Relaxed surfaces of Mo7N6Pd4V (P-6m2)

Miller indices refer to the conventional cell with roughly a = 2.8 Å, c = 29.8 Å. A slab's termination, or an adsorbate's site, needn't be the most stable one. Unless it was free, the lattice is the bulk crystal's, which may come from another functional.

A (0001) slab (Mo7N6Pd4V), relaxed in RPBE with the first 8 atoms held:
18
Lattice="2.8674 0 0 -1.4337 2.4833 0 0 0 42.467" pbc="T T F"
Pd 0 1.656 6.036
Mo 0 0 8.216
N 0 1.656 9.615
Mo 0 0 11.045
N 0 1.656 12.474
Mo 0 0 13.87
Pd 0 1.656 16.05
Pd 1.434 0.828 18.433
Mo 0 0 20.621
N 1.434 0.828 22.023
Mo 0 0 23.444
N 1.434 0.828 24.859
V 0 0 26.185
N 1.434 0.828 27.512
Mo 0 0 28.929
N 1.434 0.828 30.34
Mo 0 0 31.753
Pd 1.434 0.828 33.93

A (0001) slab with H added as an adsorbate (HMo49N42Pd28V7), relaxed in RPBE with the first 70 atoms held:
127
Lattice="-1.4337 7.4498 0 -7.1685 2.4833 0 0 0 42.467" pbc="T T F"
Pd -1.434 0.828 6.038
Pd -5.735 3.311 6.038
Pd -2.867 3.311 6.038
Pd -7.169 5.794 6.038
Pd -4.301 5.794 6.038
Pd -1.434 5.794 6.038
Pd -5.735 8.278 6.038
Mo 0 0 8.217
Mo -4.301 2.483 8.217
Mo -1.434 2.483 8.217
Mo -5.735 4.967 8.217
Mo -2.867 4.967 8.217
Mo -7.169 7.45 8.217
Mo -4.301 7.45 8.217
N -1.434 0.828 9.626
N -5.735 3.311 9.626
N -2.867 3.311 9.626
N -7.169 5.794 9.626
N -4.301 5.794 9.626
N -1.434 5.794 9.626
N -5.735 8.278 9.626
Mo 0 0 11.044
Mo -4.301 2.483 11.044
Mo -1.434 2.483 11.044
Mo -5.735 4.967 11.044
Mo -2.867 4.967 11.044
Mo -7.169 7.45 11.044
Mo -4.301 7.45 11.044
N -1.434 0.828 12.461
N -5.735 3.311 12.461
N -2.867 3.311 12.461
N -7.169 5.794 12.461
N -4.301 5.794 12.461
N -1.434 5.794 12.461
N -5.735 8.278 12.461
V 0 0 13.787
V -4.301 2.483 13.787
V -1.434 2.483 13.787
V -5.735 4.967 13.787
V -2.867 4.967 13.787
V -7.169 7.45 13.787
V -4.301 7.45 13.787
N -1.434 0.828 15.112
N -5.735 3.311 15.112
N -2.867 3.311 15.112
N -7.169 5.794 15.112
N -4.301 5.794 15.112
N -1.434 5.794 15.112
N -5.735 8.278 15.112
Mo 0 0 16.529
Mo -4.301 2.483 16.529
Mo -1.434 2.483 16.529
Mo -5.735 4.967 16.529
Mo -2.867 4.967 16.529
Mo -7.169 7.45 16.529
Mo -4.301 7.45 16.529
N -1.434 0.828 17.948
N -5.735 3.311 17.948
N -2.867 3.311 17.948
N -7.169 5.794 17.948
N -4.301 5.794 17.948
N -1.434 5.794 17.948
N -5.735 8.278 17.948
Mo 0 0 19.354
Mo -4.301 2.483 19.354
Mo -1.434 2.483 19.354
Mo -5.735 4.967 19.354
Mo -2.867 4.967 19.354
Mo -7.169 7.45 19.354
Mo -4.301 7.45 19.354
Pd -1.434 0.828 21.537
Pd -5.735 3.311 21.537
Pd -2.867 3.311 21.537
Pd -7.168 5.794 21.537
Pd -4.301 5.794 21.537
Pd -1.434 5.794 21.537
Pd -5.735 8.277 21.537
Pd -2.867 1.656 23.918
Pd -7.169 4.139 23.919
Pd -4.301 4.139 23.918
Pd -1.434 4.139 23.918
Pd -5.735 6.622 23.918
Pd -2.867 6.622 23.919
Pd -7.169 9.106 23.919
Mo 0 0 26.103
Mo -4.301 2.483 26.101
Mo -1.434 2.484 26.101
Mo -5.735 4.966 26.101
Mo -2.868 4.966 26.101
Mo -4.301 7.449 26.101
Mo -7.168 7.45 26.101
N -2.867 1.655 27.493
N -7.169 4.139 27.497
N -4.302 4.138 27.493
N -1.434 4.14 27.493
N -5.735 6.622 27.494
N -2.868 6.621 27.497
N -7.168 9.105 27.497
Mo 0 0 28.931
Mo -4.301 2.484 28.929
Mo -1.434 2.483 28.929
Mo -5.737 4.966 28.928
Mo -2.867 4.966 28.929
Mo -4.3 7.448 28.928
Mo -7.168 7.452 28.928
N -2.869 1.653 30.349
N -4.302 4.141 30.349
N -1.431 4.139 30.349
N -5.735 6.622 30.348
N -7.169 4.137 30.36
N -2.866 6.623 30.36
N -7.17 9.107 30.36
Mo 0 0 31.754
Mo -4.297 2.489 31.754
Mo -1.44 2.484 31.754
Mo -5.728 4.973 31.75
Mo -2.865 4.961 31.754
Mo -7.167 7.44 31.75
Mo -4.31 7.453 31.75
Pd -2.88 1.655 33.928
Pd -1.427 4.127 33.928
Pd -4.295 4.15 33.928
Pd -5.735 6.622 33.93
Pd -7.173 4.138 33.964
Pd -2.865 6.619 33.964
Pd -7.167 9.109 33.964
H 0 0 34.806

A (0001) slab with H added as an adsorbate (HMo49N42Pd28V7), relaxed in RPBE with the first 56 atoms held:
127
Lattice="-1.4337 7.4498 0 -7.1685 2.4833 0 0 0 42.467" pbc="T T F"
Pd -2.867 1.656 6.036
Pd -7.169 4.139 6.036
Pd -4.301 4.139 6.036
Pd -1.434 4.139 6.036
Pd -5.735 6.622 6.036
Pd -2.867 6.622 6.036
Pd -7.169 9.105 6.036
Mo 0 0 8.216
Mo -4.301 2.483 8.216
Mo -1.434 2.483 8.216
Mo -5.735 4.967 8.216
Mo -2.867 4.967 8.216
Mo -7.169 7.45 8.216
Mo -4.301 7.45 8.216
N -2.867 1.656 9.615
N -7.169 4.139 9.615
N -4.301 4.139 9.615
N -1.434 4.139 9.615
N -5.735 6.622 9.615
N -2.867 6.622 9.615
N -7.169 9.105 9.615
Mo 0 0 11.045
Mo -4.301 2.483 11.045
Mo -1.434 2.483 11.045
Mo -5.735 4.967 11.045
Mo -2.867 4.967 11.045
Mo -7.169 7.45 11.045
Mo -4.301 7.45 11.045
N -2.867 1.656 12.474
N -7.169 4.139 12.474
N -4.301 4.139 12.474
N -1.434 4.139 12.474
N -5.735 6.622 12.474
N -2.867 6.622 12.474
N -7.169 9.105 12.474
Mo 0 0 13.87
Mo -4.301 2.483 13.87
Mo -1.434 2.483 13.87
Mo -5.735 4.967 13.87
Mo -2.867 4.967 13.87
Mo -7.169 7.45 13.87
Mo -4.301 7.45 13.87
Pd -2.867 1.656 16.05
Pd -7.169 4.139 16.05
Pd -4.301 4.139 16.05
Pd -1.434 4.139 16.05
Pd -5.735 6.622 16.05
Pd -2.867 6.622 16.05
Pd -7.169 9.105 16.05
Pd -1.434 0.828 18.433
Pd -5.735 3.311 18.433
Pd -2.867 3.311 18.433
Pd -7.169 5.794 18.433
Pd -4.301 5.794 18.433
Pd -1.434 5.794 18.433
Pd -5.735 8.278 18.433
Mo 0 0 20.616
Mo -4.301 2.483 20.616
Mo -1.434 2.483 20.616
Mo -5.735 4.966 20.616
Mo -2.867 4.967 20.616
Mo -7.169 7.45 20.616
Mo -4.301 7.45 20.616
N -1.434 0.828 22.018
N -5.735 3.311 22.018
N -2.867 3.311 22.018
N -7.169 5.794 22.018
N -4.301 5.794 22.018
N -1.434 5.794 22.018
N -5.735 8.278 22.018
Mo 0 0 23.437
Mo -4.301 2.483 23.437
Mo -1.434 2.483 23.437
Mo -5.735 4.966 23.437
Mo -2.867 4.967 23.437
Mo -7.169 7.45 23.437
Mo -4.301 7.45 23.437
N -1.434 0.828 24.853
N -5.735 3.311 24.853
N -2.867 3.311 24.853
N -7.168 5.794 24.852
N -4.301 5.794 24.852
N -1.434 5.794 24.853
N -5.735 8.277 24.852
V 0 0 26.179
V -4.301 2.483 26.177
V -1.433 2.483 26.177
V -5.735 4.967 26.178
V -2.868 4.967 26.177
V -7.168 7.449 26.178
V -4.301 7.45 26.178
N -1.434 0.828 27.506
N -5.735 3.312 27.506
N -2.867 3.311 27.504
N -7.168 5.794 27.503
N -4.301 5.794 27.503
N -1.433 5.794 27.506
N -5.735 8.278 27.503
Mo 0 0 28.923
Mo -4.303 2.485 28.921
Mo -1.434 2.481 28.921
Mo -5.735 4.966 28.922
Mo -2.865 4.967 28.921
Mo -4.301 7.449 28.922
Mo -7.168 7.45 28.922
N -1.432 0.827 30.34
N -5.736 3.311 30.34
N -2.867 3.311 30.328
N -7.171 5.795 30.329
N -4.3 5.792 30.329
N -1.433 5.796 30.34
N -5.733 8.28 30.329
Mo 0 0 31.743
Mo -4.291 2.48 31.74
Mo -1.436 2.493 31.74
Mo -5.738 4.973 31.745
Mo -2.875 4.96 31.74
Mo -7.161 7.449 31.745
Mo -4.305 7.444 31.745
Pd -2.867 3.311 33.919
Pd -7.175 5.806 33.917
Pd -4.308 5.783 33.917
Pd -5.722 8.277 33.917
Pd -1.436 0.825 33.953
Pd -5.736 3.315 33.953
Pd -1.43 5.793 33.953
H 0 0 34.782

A (0001) slab with H added as an adsorbate (HMo49N42Pd28V7), relaxed in RPBE with the first 70 atoms held:
127
Lattice="-1.4337 7.4498 0 -7.1685 2.4833 0 0 0 42.467" pbc="T T F"
Pd -1.434 0.828 6.038
Pd -5.735 3.311 6.038
Pd -2.867 3.311 6.038
Pd -7.169 5.794 6.038
Pd -4.301 5.794 6.038
Pd -1.434 5.794 6.038
Pd -5.735 8.278 6.038
Mo 0 0 8.217
Mo -4.301 2.483 8.217
Mo -1.434 2.483 8.217
Mo -5.735 4.967 8.217
Mo -2.867 4.967 8.217
Mo -7.169 7.45 8.217
Mo -4.301 7.45 8.217
N -1.434 0.828 9.626
N -5.735 3.311 9.626
N -2.867 3.311 9.626
N -7.169 5.794 9.626
N -4.301 5.794 9.626
N -1.434 5.794 9.626
N -5.735 8.278 9.626
Mo 0 0 11.044
Mo -4.301 2.483 11.044
Mo -1.434 2.483 11.044
Mo -5.735 4.967 11.044
Mo -2.867 4.967 11.044
Mo -7.169 7.45 11.044
Mo -4.301 7.45 11.044
N -1.434 0.828 12.461
N -5.735 3.311 12.461
N -2.867 3.311 12.461
N -7.169 5.794 12.461
N -4.301 5.794 12.461
N -1.434 5.794 12.461
N -5.735 8.278 12.461
V 0 0 13.787
V -4.301 2.483 13.787
V -1.434 2.483 13.787
V -5.735 4.967 13.787
V -2.867 4.967 13.787
V -7.169 7.45 13.787
V -4.301 7.45 13.787
N -1.434 0.828 15.112
N -5.735 3.311 15.112
N -2.867 3.311 15.112
N -7.169 5.794 15.112
N -4.301 5.794 15.112
N -1.434 5.794 15.112
N -5.735 8.278 15.112
Mo 0 0 16.529
Mo -4.301 2.483 16.529
Mo -1.434 2.483 16.529
Mo -5.735 4.967 16.529
Mo -2.867 4.967 16.529
Mo -7.169 7.45 16.529
Mo -4.301 7.45 16.529
N -1.434 0.828 17.948
N -5.735 3.311 17.948
N -2.867 3.311 17.948
N -7.169 5.794 17.948
N -4.301 5.794 17.948
N -1.434 5.794 17.948
N -5.735 8.278 17.948
Mo 0 0 19.354
Mo -4.301 2.483 19.354
Mo -1.434 2.483 19.354
Mo -5.735 4.967 19.354
Mo -2.867 4.967 19.354
Mo -7.169 7.45 19.354
Mo -4.301 7.45 19.354
Pd -1.434 0.828 21.533
Pd -5.735 3.311 21.533
Pd -2.867 3.311 21.533
Pd -7.168 5.794 21.533
Pd -4.301 5.794 21.533
Pd -1.434 5.794 21.533
Pd -5.735 8.278 21.533
Pd -2.867 1.655 23.913
Pd -7.169 4.139 23.913
Pd -4.301 4.139 23.913
Pd -1.434 4.138 23.913
Pd -5.734 6.622 23.913
Pd -2.867 6.622 23.913
Pd -7.169 9.106 23.913
Mo 0 0 26.094
Mo -4.3 2.483 26.093
Mo -1.434 2.484 26.094
Mo -5.736 4.966 26.093
Mo -2.868 4.968 26.093
Mo -7.169 7.45 26.092
Mo -4.301 7.45 26.094
N -2.867 1.655 27.487
N -7.169 4.138 27.487
N -4.301 4.139 27.484
N -1.434 4.142 27.485
N -5.737 6.62 27.485
N -2.868 6.623 27.487
N -7.166 9.104 27.485
Mo -4.301 2.483 28.918
Mo -1.432 2.484 28.919
Mo -5.735 4.967 28.918
Mo -2.867 4.967 28.918
Mo -7.169 7.45 28.917
Mo -1.434 7.448 28.919
Mo -4.302 7.451 28.919
N -4.301 4.139 30.327
N -1.426 4.135 30.34
N -5.735 6.631 30.34
N -7.176 9.1 30.34
N -2.866 1.656 30.35
N -7.169 4.137 30.35
N -2.869 6.623 30.35
Mo -4.314 2.492 31.736
Mo -1.432 2.493 31.74
Mo -5.721 4.974 31.736
Mo -2.868 4.951 31.736
Mo -4.31 7.446 31.74
Mo -8.595 9.927 31.74
Mo -7.169 7.45 31.752
Pd -2.852 1.648 33.948
Pd -7.182 4.129 33.948
Pd -4.301 4.139 33.91
Pd -1.44 4.158 33.919
Pd -5.749 6.607 33.919
Pd -2.869 6.639 33.948
Pd -7.149 9.101 33.919
H -1.434 0.828 34.847

A (0001) slab with H added as an adsorbate (HMo49N42Pd28V7), relaxed in RPBE with the first 70 atoms held:
127
Lattice="-1.4337 7.4498 0 -7.1685 2.4833 0 0 0 42.467" pbc="T T F"
Pd -1.434 0.828 6.038
Pd -5.735 3.311 6.038
Pd -2.867 3.311 6.038
Pd -7.169 5.794 6.038
Pd -4.301 5.794 6.038
Pd -1.434 5.794 6.038
Pd -5.735 8.278 6.038
Mo 0 0 8.217
Mo -4.301 2.483 8.217
Mo -1.434 2.483 8.217
Mo -5.735 4.967 8.217
Mo -2.867 4.967 8.217
Mo -7.169 7.45 8.217
Mo -4.301 7.45 8.217
N -1.434 0.828 9.626
N -5.735 3.311 9.626
N -2.867 3.311 9.626
N -7.169 5.794 9.626
N -4.301 5.794 9.626
N -1.434 5.794 9.626
N -5.735 8.278 9.626
Mo 0 0 11.044
Mo -4.301 2.483 11.044
Mo -1.434 2.483 11.044
Mo -5.735 4.967 11.044
Mo -2.867 4.967 11.044
Mo -7.169 7.45 11.044
Mo -4.301 7.45 11.044
N -1.434 0.828 12.461
N -5.735 3.311 12.461
N -2.867 3.311 12.461
N -7.169 5.794 12.461
N -4.301 5.794 12.461
N -1.434 5.794 12.461
N -5.735 8.278 12.461
V 0 0 13.787
V -4.301 2.483 13.787
V -1.434 2.483 13.787
V -5.735 4.967 13.787
V -2.867 4.967 13.787
V -7.169 7.45 13.787
V -4.301 7.45 13.787
N -1.434 0.828 15.112
N -5.735 3.311 15.112
N -2.867 3.311 15.112
N -7.169 5.794 15.112
N -4.301 5.794 15.112
N -1.434 5.794 15.112
N -5.735 8.278 15.112
Mo 0 0 16.529
Mo -4.301 2.483 16.529
Mo -1.434 2.483 16.529
Mo -5.735 4.967 16.529
Mo -2.867 4.967 16.529
Mo -7.169 7.45 16.529
Mo -4.301 7.45 16.529
N -1.434 0.828 17.948
N -5.735 3.311 17.948
N -2.867 3.311 17.948
N -7.169 5.794 17.948
N -4.301 5.794 17.948
N -1.434 5.794 17.948
N -5.735 8.278 17.948
Mo 0 0 19.354
Mo -4.301 2.483 19.354
Mo -1.434 2.483 19.354
Mo -5.735 4.967 19.354
Mo -2.867 4.967 19.354
Mo -7.169 7.45 19.354
Mo -4.301 7.45 19.354
Pd -1.434 0.828 21.538
Pd -5.735 3.311 21.538
Pd -2.867 3.311 21.538
Pd -7.169 5.794 21.538
Pd -4.301 5.794 21.538
Pd -1.434 5.794 21.538
Pd -5.735 8.278 21.537
Pd -2.867 1.655 23.921
Pd -7.169 4.139 23.922
Pd -4.301 4.139 23.922
Pd -1.434 4.139 23.922
Pd -5.735 6.622 23.921
Pd -2.867 6.622 23.922
Pd -7.168 9.106 23.921
Mo 0 0.001 26.105
Mo -4.3 2.483 26.104
Mo -1.433 2.483 26.105
Mo -5.736 4.966 26.105
Mo -2.867 4.967 26.105
Mo -4.302 7.449 26.104
Mo -7.169 7.451 26.104
N -2.866 1.653 27.497
N -7.169 4.139 27.504
N -4.3 4.137 27.498
N -1.433 4.14 27.498
N -5.738 6.622 27.497
N -2.869 6.622 27.498
N -7.167 9.108 27.497
Mo -4.298 2.483 28.93
Mo -1.434 2.485 28.933
Mo -5.733 4.966 28.933
Mo -2.867 4.967 28.932
Mo -4.303 7.447 28.93
Mo -1.435 7.449 28.933
Mo -7.17 7.453 28.93
N -2.868 1.65 30.352
N -7.169 4.139 30.381
N -4.297 4.133 30.355
N -1.431 4.145 30.355
N -5.74 6.625 30.352
N -2.875 6.621 30.355
N -7.163 9.108 30.352
Mo -1.461 2.502 31.75
Mo -5.705 4.98 31.75
Mo -1.436 7.417 31.75
Mo -4.297 2.48 31.762
Mo -2.867 4.967 31.777
Mo -4.306 7.448 31.762
Mo -7.168 7.455 31.762
Pd -2.861 1.653 33.944
Pd -7.169 4.139 33.916
Pd -4.306 4.14 33.947
Pd -1.432 4.134 33.947
Pd -5.74 6.618 33.944
Pd -2.864 6.626 33.947
Pd -7.169 9.112 33.944
H -7.169 4.139 35.521

A (0001) slab with S added as an adsorbate (Mo49N42Pd28SV7), relaxed in RPBE with the first 70 atoms held:
127
Lattice="-1.4337 7.4498 0 -7.1685 2.4833 0 0 0 42.467" pbc="T T F"
Pd -1.434 0.828 6.038
Pd -5.735 3.311 6.038
Pd -2.867 3.311 6.038
Pd -7.169 5.794 6.038
Pd -4.301 5.794 6.038
Pd -1.434 5.794 6.038
Pd -5.735 8.278 6.038
Mo 0 0 8.217
Mo -4.301 2.483 8.217
Mo -1.434 2.483 8.217
Mo -5.735 4.967 8.217
Mo -2.867 4.967 8.217
Mo -7.169 7.45 8.217
Mo -4.301 7.45 8.217
N -1.434 0.828 9.626
N -5.735 3.311 9.626
N -2.867 3.311 9.626
N -7.169 5.794 9.626
N -4.301 5.794 9.626
N -1.434 5.794 9.626
N -5.735 8.278 9.626
Mo 0 0 11.044
Mo -4.301 2.483 11.044
Mo -1.434 2.483 11.044
Mo -5.735 4.967 11.044
Mo -2.867 4.967 11.044
Mo -7.169 7.45 11.044
Mo -4.301 7.45 11.044
N -1.434 0.828 12.461
N -5.735 3.311 12.461
N -2.867 3.311 12.461
N -7.169 5.794 12.461
N -4.301 5.794 12.461
N -1.434 5.794 12.461
N -5.735 8.278 12.461
V 0 0 13.787
V -4.301 2.483 13.787
V -1.434 2.483 13.787
V -5.735 4.967 13.787
V -2.867 4.967 13.787
V -7.169 7.45 13.787
V -4.301 7.45 13.787
N -1.434 0.828 15.112
N -5.735 3.311 15.112
N -2.867 3.311 15.112
N -7.169 5.794 15.112
N -4.301 5.794 15.112
N -1.434 5.794 15.112
N -5.735 8.278 15.112
Mo 0 0 16.529
Mo -4.301 2.483 16.529
Mo -1.434 2.483 16.529
Mo -5.735 4.967 16.529
Mo -2.867 4.967 16.529
Mo -7.169 7.45 16.529
Mo -4.301 7.45 16.529
N -1.434 0.828 17.948
N -5.735 3.311 17.948
N -2.867 3.311 17.948
N -7.169 5.794 17.948
N -4.301 5.794 17.948
N -1.434 5.794 17.948
N -5.735 8.278 17.948
Mo 0 0 19.354
Mo -4.301 2.483 19.354
Mo -1.434 2.483 19.354
Mo -5.735 4.967 19.354
Mo -2.867 4.967 19.354
Mo -7.169 7.45 19.354
Mo -4.301 7.45 19.354
Pd -1.434 0.828 21.537
Pd -5.735 3.311 21.537
Pd -2.867 3.311 21.537
Pd -7.169 5.794 21.536
Pd -4.301 5.794 21.537
Pd -1.434 5.794 21.536
Pd -5.735 8.277 21.536
Pd -2.867 1.656 23.918
Pd -7.169 4.138 23.918
Pd -4.301 4.139 23.917
Pd -1.434 4.138 23.918
Pd -5.734 6.622 23.918
Pd -2.868 6.622 23.918
Pd -7.169 9.106 23.918
Mo -7.168 2.483 26.103
Mo -4.301 2.483 26.099
Mo -1.434 2.484 26.103
Mo -5.736 4.967 26.099
Mo -2.867 4.967 26.099
Mo -7.169 7.45 26.101
Mo -4.302 7.449 26.103
N -2.867 1.655 27.494
N -7.169 4.138 27.494
N -4.301 4.139 27.486
N -1.434 4.142 27.495
N -5.738 6.62 27.495
N -2.867 6.623 27.494
N -7.165 9.104 27.495
Mo -0.002 0.002 28.929
Mo -4.298 2.482 28.923
Mo -1.434 2.481 28.929
Mo -5.738 4.965 28.923
Mo -2.867 4.97 28.923
Mo -7.169 7.45 28.931
Mo -4.299 7.451 28.929
N -4.301 4.139 30.322
N -2.863 1.653 30.361
N -7.173 4.137 30.361
N -1.428 4.131 30.357
N -5.731 6.631 30.357
N -2.867 6.627 30.361
N -7.178 9.104 30.357
Mo -4.318 2.504 31.74
Mo -2.877 4.942 31.74
Mo -5.709 4.97 31.74
Mo -1.431 2.504 31.768
Mo -7.169 7.45 31.757
Mo -4.32 7.442 31.768
Mo -8.586 9.92 31.768
Pd -4.301 4.139 33.934
Pd -1.444 4.171 33.942
Pd -5.757 6.597 33.942
Pd -7.136 9.098 33.942
Pd -2.839 1.634 33.954
Pd -7.202 4.125 33.954
Pd -2.863 6.658 33.954
S -1.434 0.828 35.689

A (0001) slab with S added as an adsorbate (Mo49N42Pd28SV7), relaxed in RPBE with the first 56 atoms held:
127
Lattice="-1.4337 7.4498 0 -7.1685 2.4833 0 0 0 42.467" pbc="T T F"
Pd -2.867 1.656 6.036
Pd -7.169 4.139 6.036
Pd -4.301 4.139 6.036
Pd -1.434 4.139 6.036
Pd -5.735 6.622 6.036
Pd -2.867 6.622 6.036
Pd -7.169 9.105 6.036
Mo 0 0 8.216
Mo -4.301 2.483 8.216
Mo -1.434 2.483 8.216
Mo -5.735 4.967 8.216
Mo -2.867 4.967 8.216
Mo -7.169 7.45 8.216
Mo -4.301 7.45 8.216
N -2.867 1.656 9.615
N -7.169 4.139 9.615
N -4.301 4.139 9.615
N -1.434 4.139 9.615
N -5.735 6.622 9.615
N -2.867 6.622 9.615
N -7.169 9.105 9.615
Mo 0 0 11.045
Mo -4.301 2.483 11.045
Mo -1.434 2.483 11.045
Mo -5.735 4.967 11.045
Mo -2.867 4.967 11.045
Mo -7.169 7.45 11.045
Mo -4.301 7.45 11.045
N -2.867 1.656 12.474
N -7.169 4.139 12.474
N -4.301 4.139 12.474
N -1.434 4.139 12.474
N -5.735 6.622 12.474
N -2.867 6.622 12.474
N -7.169 9.105 12.474
Mo 0 0 13.87
Mo -4.301 2.483 13.87
Mo -1.434 2.483 13.87
Mo -5.735 4.967 13.87
Mo -2.867 4.967 13.87
Mo -7.169 7.45 13.87
Mo -4.301 7.45 13.87
Pd -2.867 1.656 16.05
Pd -7.169 4.139 16.05
Pd -4.301 4.139 16.05
Pd -1.434 4.139 16.05
Pd -5.735 6.622 16.05
Pd -2.867 6.622 16.05
Pd -7.169 9.105 16.05
Pd -1.434 0.828 18.433
Pd -5.735 3.311 18.433
Pd -2.867 3.311 18.433
Pd -7.169 5.794 18.433
Pd -4.301 5.794 18.433
Pd -1.434 5.794 18.433
Pd -5.735 8.278 18.433
Mo 0 0 20.616
Mo -4.301 2.483 20.616
Mo -1.434 2.483 20.615
Mo -5.735 4.966 20.615
Mo -2.867 4.967 20.615
Mo -4.301 7.45 20.615
Mo -7.168 7.45 20.616
N -1.434 0.828 22.017
N -5.735 3.311 22.018
N -2.868 3.311 22.017
N -7.169 5.794 22.017
N -4.301 5.794 22.017
N -1.434 5.794 22.018
N -5.735 8.278 22.018
Mo 0 0 23.436
Mo -4.301 2.483 23.436
Mo -1.434 2.483 23.435
Mo -5.735 4.967 23.435
Mo -2.867 4.966 23.435
Mo -7.169 7.45 23.436
Mo -4.301 7.45 23.435
N -4.301 5.794 24.849
N -1.433 0.828 24.852
N -5.735 3.311 24.852
N -2.867 3.31 24.852
N -7.169 5.795 24.852
N -1.434 5.794 24.852
N -5.735 8.277 24.852
V 0 0.001 26.178
V -4.301 2.483 26.178
V -1.434 2.483 26.176
V -5.735 4.967 26.175
V -2.868 4.966 26.175
V -7.169 7.449 26.178
V -4.3 7.45 26.175
N -1.436 0.829 27.503
N -5.735 3.311 27.505
N -2.865 3.312 27.503
N -7.169 5.792 27.503
N -4.301 5.794 27.494
N -1.433 5.794 27.505
N -5.735 8.278 27.505
Mo -4.304 2.482 28.922
Mo -1.434 2.483 28.921
Mo -5.735 4.963 28.916
Mo -2.864 4.968 28.916
Mo -7.168 7.452 28.922
Mo -4.304 7.452 28.916
Mo -8.6 9.931 28.922
N -1.425 0.829 30.334
N -5.734 3.306 30.342
N -2.871 3.303 30.334
N -7.174 5.801 30.334
N -4.301 5.794 30.301
N -1.43 5.797 30.342
N -5.739 8.28 30.342
Mo -1.434 2.483 31.742
Mo -5.725 4.996 31.729
Mo -2.898 4.96 31.729
Mo -4.28 7.426 31.729
Mo -0.018 0.015 31.758
Mo -4.279 2.492 31.758
Mo -7.172 7.426 31.758
Pd -1.468 0.835 33.929
Pd -5.739 3.276 33.943
Pd -2.844 3.337 33.929
Pd -7.158 5.761 33.929
Pd -4.301 5.794 33.92
Pd -1.402 5.808 33.943
Pd -5.763 8.298 33.943
S -7.169 9.105 35.674

A (0001) slab with S added as an adsorbate (Mo49N42Pd28SV7), relaxed in RPBE with the first 70 atoms held:
127
Lattice="-1.4337 7.4498 0 -7.1685 2.4833 0 0 0 42.467" pbc="T T F"
Pd -1.434 0.828 6.038
Pd -5.735 3.311 6.038
Pd -2.867 3.311 6.038
Pd -7.169 5.794 6.038
Pd -4.301 5.794 6.038
Pd -1.434 5.794 6.038
Pd -5.735 8.278 6.038
Mo 0 0 8.217
Mo -4.301 2.483 8.217
Mo -1.434 2.483 8.217
Mo -5.735 4.967 8.217
Mo -2.867 4.967 8.217
Mo -7.169 7.45 8.217
Mo -4.301 7.45 8.217
N -1.434 0.828 9.626
N -5.735 3.311 9.626
N -2.867 3.311 9.626
N -7.169 5.794 9.626
N -4.301 5.794 9.626
N -1.434 5.794 9.626
N -5.735 8.278 9.626
Mo 0 0 11.044
Mo -4.301 2.483 11.044
Mo -1.434 2.483 11.044
Mo -5.735 4.967 11.044
Mo -2.867 4.967 11.044
Mo -7.169 7.45 11.044
Mo -4.301 7.45 11.044
N -1.434 0.828 12.461
N -5.735 3.311 12.461
N -2.867 3.311 12.461
N -7.169 5.794 12.461
N -4.301 5.794 12.461
N -1.434 5.794 12.461
N -5.735 8.278 12.461
V 0 0 13.787
V -4.301 2.483 13.787
V -1.434 2.483 13.787
V -5.735 4.967 13.787
V -2.867 4.967 13.787
V -7.169 7.45 13.787
V -4.301 7.45 13.787
N -1.434 0.828 15.112
N -5.735 3.311 15.112
N -2.867 3.311 15.112
N -7.169 5.794 15.112
N -4.301 5.794 15.112
N -1.434 5.794 15.112
N -5.735 8.278 15.112
Mo 0 0 16.529
Mo -4.301 2.483 16.529
Mo -1.434 2.483 16.529
Mo -5.735 4.967 16.529
Mo -2.867 4.967 16.529
Mo -7.169 7.45 16.529
Mo -4.301 7.45 16.529
N -1.434 0.828 17.948
N -5.735 3.311 17.948
N -2.867 3.311 17.948
N -7.169 5.794 17.948
N -4.301 5.794 17.948
N -1.434 5.794 17.948
N -5.735 8.278 17.948
Mo 0 0 19.354
Mo -4.301 2.483 19.354
Mo -1.434 2.483 19.354
Mo -5.735 4.967 19.354
Mo -2.867 4.967 19.354
Mo -7.169 7.45 19.354
Mo -4.301 7.45 19.354
Pd -1.434 0.828 21.538
Pd -5.735 3.311 21.538
Pd -2.867 3.311 21.539
Pd -7.169 5.795 21.538
Pd -4.301 5.794 21.538
Pd -1.434 5.794 21.538
Pd -5.735 8.277 21.538
Pd -2.867 1.655 23.924
Pd -7.168 4.139 23.922
Pd -4.302 4.139 23.924
Pd -1.434 4.139 23.924
Pd -5.735 6.622 23.923
Pd -2.868 6.622 23.922
Pd -7.169 9.105 23.922
Mo 0 0 26.1
Mo -4.301 2.482 26.105
Mo -1.433 2.484 26.105
Mo -5.736 4.966 26.107
Mo -2.868 4.967 26.105
Mo -4.3 7.449 26.107
Mo -7.168 7.451 26.107
N -2.865 1.655 27.494
N -7.169 4.138 27.498
N -4.303 4.137 27.494
N -1.434 4.141 27.494
N -5.735 6.622 27.503
N -2.867 6.622 27.498
N -7.169 9.106 27.498
Mo 0 0 28.921
Mo -4.296 2.484 28.933
Mo -1.437 2.487 28.933
Mo -5.731 4.966 28.934
Mo -2.869 4.962 28.933
Mo -7.171 7.447 28.934
Mo -4.302 7.454 28.934
N -2.868 1.655 30.341
N -4.302 4.139 30.341
N -1.433 4.139 30.341
N -7.166 4.141 30.359
N -5.735 6.622 30.361
N -2.87 6.623 30.359
N -7.168 9.102 30.359
Mo 0 0 31.717
Mo -4.286 2.474 31.764
Mo -1.433 2.501 31.764
Mo -5.733 4.985 31.767
Mo -2.883 4.958 31.764
Mo -7.154 7.439 31.767
Mo -4.318 7.442 31.767
Pd -2.849 1.648 33.933
Pd -4.317 4.126 33.933
Pd -1.437 4.158 33.933
Pd -5.735 6.622 33.949
Pd -7.174 4.138 33.958
Pd -2.865 6.618 33.958
Pd -7.166 9.11 33.958
S 0 0 35.648
